Relaxed crystal structures

Bi2O3 (C2/m), relaxed in r2SCAN+rVV10:
{"group": "C2/m", "cell": {"a": 5.563, "b": 5.565, "c": 5.524, "beta": 101}, "sites": [["Bi", "4i", 0.248, 0, 0.7359], ["O", "2a", 0, 0, 0], ["O", "4h", 0, 0.24, 0.5]]}
